Relaxed structures: R-3m YOF(0001) on F-43m BP(111)A

3 cells of YOF(0001) on 4 of BP(111)A, with [1-100] along [10-1]; the film is strained by −2.4% and −2.4% in the plane and +2.5% along its normal. The learned potential PET-MAD placed the film on the substrate, for up to three pairs of terminations. DFT then relaxed up to 6 Å on each side of the interface, with the rest of the substrate held and the rest of the film rigid, and the same atoms of each slab alone.

The interface (36 B, 18 F, 18 O, 36 P and 18 Y atoms), relaxed in r2SCAN+rVV10:
126
Lattice="6.4021 0 0 3.201 5.5444 0 0 0 56" pbc="T T F"
B 1.61 0.911 6.796
P 4.811 2.786 7.398
P 0.058 0.032 7.596
P 3.149 0.051 7.616
P 1.617 2.717 7.591
B 4.801 1.017 8.163
B 3.273 3.666 8.175
B 6.343 3.663 8.16
B 1.589 0.945 8.551
P 4.814 0.921 10.191
P 3.205 3.694 10.191
P 6.403 3.687 10.183
P 1.611 0.925 10.38
B 8.004 4.621 10.847
B 3.219 1.847 10.885
B 6.388 1.848 10.892
B 4.801 4.602 10.885
P 3.201 1.848 12.84
P 6.402 1.848 12.84
P 4.802 4.62 12.84
P 8.003 4.62 12.84
B 0 0 13.493
B 3.201 0 13.493
B 1.601 2.772 13.493
B 4.802 2.772 13.493
P 0 0 15.454
P 3.201 0 15.454
P 1.601 2.772 15.454
P 4.802 2.772 15.454
B 1.601 0.924 16.107
B 4.802 0.924 16.107
B 3.201 3.696 16.107
B 6.402 3.696 16.107
P 1.601 0.924 18.067
P 4.802 0.924 18.067
P 3.201 3.696 18.067
P 6.402 3.696 18.067
B 3.201 1.848 18.721
B 6.402 1.848 18.721
B 4.802 4.62 18.721
B 8.003 4.62 18.721
P 3.201 1.848 20.681
P 6.402 1.848 20.681
P 4.802 4.62 20.681
P 8.003 4.62 20.681
B 0 0 21.334
B 3.201 0 21.334
B 1.601 2.772 21.334
B 4.802 2.772 21.334
P 0 0 23.294
P 3.201 0 23.294
P 1.601 2.772 23.294
P 4.802 2.772 23.294
B 1.601 0.924 23.948
B 4.802 0.924 23.948
B 3.201 3.696 23.948
B 6.402 3.696 23.948
P 1.592 0.915 25.911
P 4.816 0.917 25.908
P 3.204 3.708 25.907
P 6.401 3.692 25.935
B 3.205 1.848 26.484
B 6.406 1.829 26.589
B 4.787 4.627 26.591
B 8.014 4.624 26.574
P 3.194 1.841 28.495
P 6.401 1.733 28.641
P 4.707 4.665 28.649
P 8.088 4.668 28.608
B 7.938 2.804 28.749
B 4.859 2.796 28.781
B 6.401 5.467 28.753
F 1.993 1.051 31.495
F 5.152 2.871 31.471
F 8.363 4.725 31.535
Y 4.101 1.03 32.605
Y 7.305 2.88 32.598
Y 4.097 4.732 32.576
O 6.24 1.037 33.189
O 3.042 2.883 33.195
O 6.224 4.723 33.189
O 4.102 1.028 34.878
O 7.302 2.881 34.878
O 4.098 4.731 34.877
Y 6.237 1.03 35.475
Y 3.035 2.883 35.473
Y 6.23 4.726 35.472
F 1.966 1.032 36.557
F 5.166 2.879 36.558
F 8.367 4.727 36.558
F 6.232 1.03 37.921
F 3.031 2.878 37.921
F 6.232 4.726 37.921
Y 1.964 1.03 39.009
Y 5.165 2.878 39.009
Y 8.366 4.726 39.009
O 4.097 1.03 39.599
O 7.298 2.878 39.599
O 4.097 4.726 39.599
O 1.964 1.03 41.322
O 5.165 2.878 41.322
O 8.366 4.726 41.322
Y 4.098 1.03 41.912
Y 7.299 2.878 41.912
Y 4.098 4.727 41.912
F 6.232 1.029 42.999
F 3.031 2.877 42.999
F 6.232 4.726 42.999
F 4.098 1.03 44.356
F 7.299 2.878 44.356
F 4.098 4.726 44.356
Y 6.232 1.03 45.454
Y 3.031 2.879 45.454
Y 6.232 4.727 45.454
O 1.964 1.03 46.049
O 5.165 2.878 46.049
O 8.366 4.726 46.049
O 6.233 1.029 47.741
O 3.032 2.877 47.741
O 6.233 4.725 47.741
Y 1.965 1.029 48.345
Y 5.166 2.877 48.345
Y 8.367 4.725 48.345
F 4.099 1.03 49.457
F 7.3 2.879 49.457
F 4.099 4.727 49.457

The strained slab of R-3m YOF(0001) alone (18 F, 18 O and 18 Y atoms), relaxed in r2SCAN+rVV10:
54
Lattice="6.4021 0 0 3.201 5.5444 0 0 0 32" pbc="T T F"
F 1.948 0.995 7.016
F 5.149 2.843 7.016
F 8.35 4.691 7.016
Y 4.082 0.994 8.127
Y 7.283 2.842 8.127
Y 4.082 4.691 8.127
O 6.216 0.995 8.727
O 3.015 2.843 8.727
O 6.216 4.691 8.727
O 4.082 0.994 10.415
O 7.283 2.842 10.415
O 4.082 4.691 10.415
Y 6.216 0.994 11.013
Y 3.015 2.842 11.013
Y 6.216 4.691 11.013
F 1.948 0.994 12.1
F 5.149 2.842 12.1
F 8.35 4.691 12.1
F 6.217 0.994 13.472
F 3.016 2.842 13.472
F 6.217 4.69 13.472
Y 1.948 0.994 14.559
Y 5.15 2.842 14.559
Y 8.351 4.69 14.559
O 4.082 0.993 15.149
O 7.283 2.842 15.149
O 4.082 4.69 15.149
O 1.949 0.994 16.872
O 5.15 2.842 16.872
O 8.351 4.69 16.872
Y 4.083 0.994 17.463
Y 7.284 2.842 17.463
Y 4.083 4.69 17.463
F 6.217 0.993 18.55
F 3.016 2.841 18.55
F 6.217 4.689 18.55
F 4.083 0.994 19.906
F 7.284 2.842 19.906
F 4.083 4.69 19.906
Y 6.217 0.994 21.004
Y 3.016 2.842 21.004
Y 6.217 4.691 21.004
O 1.948 0.993 21.599
O 5.149 2.841 21.599
O 8.35 4.69 21.599
O 6.218 0.992 23.291
O 3.017 2.841 23.291
O 6.218 4.689 23.291
Y 1.949 0.993 23.896
Y 5.151 2.841 23.896
Y 8.351 4.689 23.896
F 4.084 0.994 25.008
F 7.285 2.842 25.008
F 4.084 4.691 25.008

The interface (36 B, 18 F, 18 O, 36 P and 18 Y atoms), relaxed in r2SCAN+rVV10:
126
Lattice="6.4021 0 0 3.201 5.5444 0 0 0 57.6" pbc="T T F"
P 0.039 0.028 7.266
P 3.163 0.027 7.262
P 1.603 2.727 7.256
B 4.802 0.482 8.126
B 1.602 0.927 8.086
B 2.812 3.923 8.121
B 6.796 3.922 8.123
P 1.602 0.925 10.008
P 4.803 0.929 10.004
P 3.204 3.696 10.001
P 6.403 3.696 10.002
B 3.196 1.846 10.649
B 6.41 1.846 10.648
B 4.803 4.628 10.646
B 8.003 4.621 10.682
P 3.201 1.848 12.619
P 6.402 1.848 12.619
P 4.802 4.62 12.619
P 8.003 4.62 12.619
B 0 0 13.273
B 3.201 0 13.273
B 1.601 2.772 13.273
B 4.802 2.772 13.273
P 0 0 15.233
P 3.201 0 15.233
P 1.601 2.772 15.233
P 4.802 2.772 15.233
B 1.601 0.924 15.886
B 4.802 0.924 15.886
B 3.201 3.696 15.886
B 6.402 3.696 15.886
P 1.601 0.924 17.846
P 4.802 0.924 17.846
P 3.201 3.696 17.846
P 6.402 3.696 17.846
B 3.201 1.848 18.5
B 6.402 1.848 18.5
B 4.802 4.62 18.5
B 8.003 4.62 18.5
P 3.201 1.848 20.46
P 6.402 1.848 20.46
P 4.802 4.62 20.46
P 8.003 4.62 20.46
B 0 0 21.113
B 3.201 0 21.113
B 1.601 2.772 21.113
B 4.802 2.772 21.113
P 0 0 23.074
P 3.201 0 23.074
P 1.601 2.772 23.074
P 4.802 2.772 23.074
B 1.601 0.924 23.727
B 4.802 0.924 23.727
B 3.201 3.696 23.727
B 6.402 3.696 23.727
P 1.599 0.947 25.681
P 4.801 0.924 25.743
P 3.181 3.684 25.681
P 6.422 3.685 25.681
B 4.801 4.62 26.127
B 3.202 1.847 26.403
B 6.4 1.848 26.403
B 8.003 4.622 26.403
P 4.801 4.62 27.968
P 3.219 1.834 28.49
P 6.38 1.838 28.49
P 8.005 4.644 28.49
B 8.002 2.772 28.668
B 4.797 2.978 28.974
B 3.381 5.445 28.975
B 6.225 5.438 28.975
P 4.801 4.619 30.347
F 2.717 1.024 32.338
F 5.934 2.667 32.338
F 8.95 4.601 32.338
Y 4.8 4.611 33.429
Y 4.8 0.915 33.477
Y 1.599 2.763 33.485
O 0.545 0.886 34.061
O 3.751 2.789 34.062
O 6.902 4.615 34.061
O 4.8 0.915 35.748
O 1.599 2.763 35.75
O 4.8 4.611 35.778
Y 0.535 0.907 36.352
Y 3.738 2.77 36.353
Y 6.925 4.612 36.353
F 2.67 0.922 37.437
F 5.871 2.756 37.437
F 9.06 4.611 37.437
F 0.532 0.915 38.802
F 3.733 2.763 38.802
F 6.934 4.611 38.802
Y 2.666 0.915 39.889
Y 5.867 2.763 39.889
Y 2.666 4.611 39.889
O 4.798 0.915 40.48
O 1.597 2.763 40.48
O 4.798 4.611 40.48
O 2.666 0.915 42.202
O 5.867 2.763 42.202
O 2.666 4.612 42.202
Y 4.8 0.915 42.793
Y 1.599 2.764 42.793
Y 4.8 4.612 42.793
F 0.531 0.914 43.88
F 3.733 2.763 43.88
F 6.934 4.611 43.88
F 4.8 0.915 45.237
F 1.599 2.763 45.237
F 4.8 4.611 45.237
Y 0.532 0.915 46.334
Y 3.733 2.764 46.334
Y 6.934 4.612 46.334
O 2.665 0.915 46.929
O 5.866 2.763 46.929
O 2.665 4.611 46.929
O 0.533 0.914 48.621
O 3.734 2.762 48.621
O 6.935 4.61 48.621
Y 2.666 0.914 49.226
Y 5.867 2.762 49.226
Y 2.666 4.61 49.226
F 4.801 0.915 50.338
F 1.6 2.764 50.338
F 4.801 4.612 50.338
